Relaxed surfaces of Ba2N (R-3m)

Miller indices refer to the conventional cell with roughly a = 4.0 Å, c = 22.4 Å. A slab's termination, or an adsorbate's site, needn't be the most stable one. Unless it was free, the lattice is the bulk crystal's, which may come from another functional.

A (10-14) slab (10 Ba and 5 N atoms), relaxed in r2SCAN+rVV10:
15
Lattice="3.9797 0 0 0 8.871 0 0 0 28.0144" pbc="T T F"
Ba 0 5.294 7.811
Ba 0 8.786 8.304
N 1.99 6.919 8.423
N 0 0.045 11.023
Ba 1.99 6.972 10.985
Ba 1.99 1.874 11.211
Ba 0 8.826 13.779
N 1.99 1.785 14.007
Ba 0 3.616 14.235
Ba 1.99 1.697 16.804
N 0 3.526 16.991
Ba 1.99 5.47 17.029
N 1.99 5.523 19.592
Ba 0 3.656 19.71
Ba 0 7.148 20.204

A (10-14) slab with Ba2 beyond the crystal's formula (18 Ba and 8 N atoms), relaxed in r2SCAN+rVV10:
26
Lattice="3.9797 0 0 0 17.742 0 0 0 30.9624" pbc="T T F"
Ba 1.99 1.233 9.228
Ba 0 6.409 9.98
Ba 0 9.922 10.378
N 1.99 8.113 10.548
Ba 0 16.469 11.513
N 1.99 0.546 11.642
Ba 0 2.384 12.3
Ba 1.99 8.198 13.102
N 0 10.194 13.09
Ba 1.99 12.037 13.193
Ba 1.99 0.303 14.823
N 0 2.154 14.97
Ba 1.99 4.046 15.183
Ba 0 10.181 15.779
N 1.99 12.073 15.992
Ba 0 13.925 16.139
Ba 0 2.19 17.769
N 1.99 4.033 17.872
Ba 0 6.029 17.861
Ba 1.99 11.843 18.662
N 0 13.681 19.321
Ba 1.99 15.5 19.449
N 0 6.114 20.414
Ba 1.99 4.305 20.584
Ba 1.99 7.818 20.983
Ba 0 12.994 21.735

A (10-14) slab with Ba2 beyond the crystal's formula (18 Ba and 8 N atoms), relaxed in r2SCAN+rVV10:
26
Lattice="3.9797 0 0 0 17.742 0 0 0 28.0144" pbc="T T F"
Ba 0 0.317 7.896
Ba 0 5.437 8.392
Ba 0 8.941 8.8
N 1.99 7.128 8.969
Ba 1.99 15.615 10.207
N 0 17.436 10.342
Ba 1.99 1.572 10.922
Ba 1.99 7.219 11.523
N 0 9.213 11.5
Ba 1.99 11.05 11.623
Ba 0 17.241 13.436
N 1.99 1.374 13.606
Ba 0 3.244 13.813
Ba 0 9.198 14.201
N 1.99 11.068 14.408
Ba 0 12.942 14.579
Ba 1.99 1.392 16.392
N 0 3.229 16.515
Ba 1.99 5.223 16.492
Ba 1.99 10.869 17.092
N 0 12.748 17.672
Ba 1.99 14.569 17.808
N 1.99 5.314 19.045
Ba 0 3.501 19.214
Ba 0 7.005 19.623
Ba 0 12.124 20.119

A (10-14) slab with Ba2 beyond the crystal's formula (10 Ba and 4 N atoms), relaxed in r2SCAN+rVV10:
14
Lattice="3.9797 0 0 0 8.871 0 0 0 30.1179" pbc="T T F"
Ba 0 5.713 8.026
Ba 1.99 3.373 10.374
N 0 5.212 10.487
Ba 1.99 7.207 10.937
Ba 0 5.17 13.385
N 1.99 7.04 13.564
Ba 0 0.115 13.83
Ba 1.99 6.971 16.288
N 0 0.045 16.554
Ba 1.99 1.915 16.733
Ba 0 8.75 19.181
N 1.99 1.874 19.63
Ba 0 3.713 19.744
Ba 1.99 1.373 22.092
